Relaxed surfaces of CoNi8 (P-3m1)

Miller indices refer to the conventional cell with roughly a = 2.5 Å, c = 18.1 Å. A slab's termination, or an adsorbate's site, needn't be the most stable one. Unless it was free, the lattice is the bulk crystal's, which may come from another functional.

A (0001) slab (1 Co and 8 Ni atoms, net moment 7.6 μB), relaxed in r2SCAN with the first 3 atoms held:
9
Lattice="2.4564 0 0 -1.2282 2.1273 0 0 0 30.1314" pbc="T T F"
Ni 1.228 0.709 13.038
Ni 0 0 15.047
Ni 0 1.418 17.057
Ni 1.228 0.709 7.036
Ni 0 0 9.02
Ni 0 1.418 11.027
Ni 1.228 0.709 19.08
Co 0 0 21.105
Ni 0 1.418 23.096

A (0001) slab (1 Co and 8 Ni atoms, net moment 7.6 μB), relaxed in r2SCAN with the first 3 atoms held:
9
Lattice="2.4564 0 0 -1.2282 2.1273 0 0 0 30.1476" pbc="T T F"
Ni 0 0 13.036
Ni 0 1.418 15.047
Ni 1.228 0.709 17.073
Ni 0 0 7.029
Ni 0 1.418 9.014
Ni 1.228 0.709 11.025
Co 0 0 19.094
Ni 0 1.418 21.109
Ni 1.228 0.709 23.114

A (01-13) slab (6 Co and 48 Ni atoms, net moment 48 μB), relaxed in r2SCAN:
54
Lattice="2.4564 0 0 -1.2282 19.228 0 0 0 24.0634" pbc="T T F"
Ni 1.228 0.726 7.043
Ni 0 2.869 7.034
Ni 1.228 4.996 7.027
Ni 0 7.126 7.028
Ni 1.228 9.257 7.031
Ni 0 11.387 7.034
Ni 1.228 13.514 7.037
Ni 0 15.651 7.05
Co 1.228 17.795 7.076
Ni 0 1.421 9.023
Ni 1.228 3.568 9.013
Ni 0 5.703 9.012
Ni 1.228 7.836 9.015
Ni 0 9.971 9.016
Ni 1.228 12.106 9.019
Ni 0 14.242 9.021
Ni 1.228 16.39 9.026
Co 0 18.528 9.014
Co 0 0.003 11.028
Ni 1.228 2.148 11.024
Ni 0 4.291 11.022
Ni 1.228 6.419 11.017
Ni 0 8.549 11.021
Ni 1.228 10.68 11.025
Ni 0 12.808 11.026
Ni 1.228 14.934 11.032
Ni 0 17.087 11.03
Co 1.228 0.703 13.035
Ni 0 2.847 13.033
Ni 1.228 5 13.032
Ni 0 7.127 13.037
Ni 1.228 9.254 13.039
Ni 0 11.385 13.042
Ni 1.228 13.515 13.046
Ni 0 15.643 13.042
Ni 1.228 17.786 13.039
Co 0 1.406 15.049
Ni 1.228 3.544 15.037
Ni 0 5.692 15.043
Ni 1.228 7.828 15.045
Ni 0 9.963 15.048
Ni 1.228 12.098 15.048
Ni 0 18.513 15.04
Ni 0 14.231 15.052
Ni 1.228 16.367 15.051
Co 1.228 2.139 16.987
Ni 0 4.283 17.014
Ni 1.228 6.42 17.027
Ni 0 8.547 17.029
Ni 1.228 10.677 17.032
Ni 0 12.808 17.035
Ni 1.228 14.938 17.036
Ni 0 17.065 17.03
Ni 1.228 19.208 17.02

A (01-12) slab (5 Co and 40 Ni atoms, net moment 39.7 μB), relaxed in r2SCAN:
45
Lattice="2.4564 0 0 0 18.6303 0 0 0 24.144" pbc="T T F"
Ni 0 10.238 7.11
Ni 1.228 12.294 7.293
Ni 0 14.386 7.53
Ni 1.228 16.499 7.758
Co 0 18.61 7.998
Ni 1.228 2.118 8.174
Ni 0 4.245 8.38
Ni 1.228 6.356 8.6
Ni 0 8.463 8.776
Ni 1.228 10.603 9.105
Ni 0 12.749 9.353
Ni 1.228 14.871 9.572
Ni 0 17.006 9.802
Co 1.228 0.505 9.994
Ni 0 2.61 10.218
Ni 1.228 4.752 10.421
Ni 0 6.879 10.648
Ni 1.228 8.985 10.881
Ni 0 11.112 11.172
Ni 1.228 13.232 11.424
Ni 0 15.341 11.647
Ni 1.228 17.469 11.866
Co 0 0.972 12.072
Ni 1.228 3.105 12.278
Ni 0 5.233 12.497
Ni 1.228 7.341 12.72
Ni 0 9.462 12.972
Ni 1.228 11.589 13.263
Ni 0 13.694 13.496
Ni 1.228 15.822 13.723
Ni 0 17.964 13.926
Co 1.228 1.439 14.15
Ni 0 3.568 14.342
Ni 1.228 5.703 14.572
Ni 0 7.825 14.791
Ni 1.228 9.971 15.039
Ni 0 12.111 15.368
Ni 1.228 14.217 15.544
Ni 0 16.329 15.764
Ni 1.228 18.455 15.97
Co 0 1.963 16.146
Ni 1.228 4.075 16.386
Ni 0 6.187 16.614
Ni 1.228 8.28 16.851
Ni 0 10.335 17.034

A (01-11) slab (5 Co and 40 Ni atoms, net moment 39.4 μB), relaxed in r2SCAN:
45
Lattice="2.4564 0 0 -1.2282 18.2623 0 0 0 24.3459" pbc="T T F"
Ni 1.228 14.141 7.134
Ni 0 6.08 7.347
Ni 0 16.179 7.536
Ni 1.228 8.106 7.737
Co 1.228 18.244 8.013
Ni 0 10.163 8.202
Ni 1.228 2.074 8.424
Ni 1.228 12.227 8.602
Ni 0 4.151 8.82
Ni 0 14.318 9.153
Ni 1.228 6.238 9.367
Ni 1.228 16.434 9.628
Ni 0 8.347 9.837
Co 1.228 0.266 10.049
Ni 1.228 10.433 10.289
Ni 0 2.342 10.52
Ni 0 12.499 10.746
Ni 1.228 4.426 10.959
Ni 1.228 14.574 11.264
Ni 0 6.515 11.468
Ni 0 16.671 11.727
Ni 1.228 8.589 11.951
Co 0 0.496 12.173
Ni 0 10.665 12.395
Ni 1.228 2.583 12.619
Ni 1.228 12.738 12.878
Ni 0 4.68 13.082
Ni 0 14.828 13.387
Ni 1.228 6.755 13.6
Ni 1.228 16.911 13.826
Ni 0 8.821 14.057
Co 1.228 0.725 14.297
Ni 1.228 10.906 14.509
Ni 0 2.819 14.718
Ni 0 13.015 14.979
Ni 1.228 4.936 15.193
Ni 1.228 15.102 15.526
Ni 0 7.027 15.744
Ni 0 17.179 15.922
Ni 1.228 9.091 16.144
Co 0 1.01 16.333
Ni 0 11.147 16.609
Ni 1.228 3.075 16.81
Ni 1.228 13.173 16.999
Ni 0 5.113 17.212
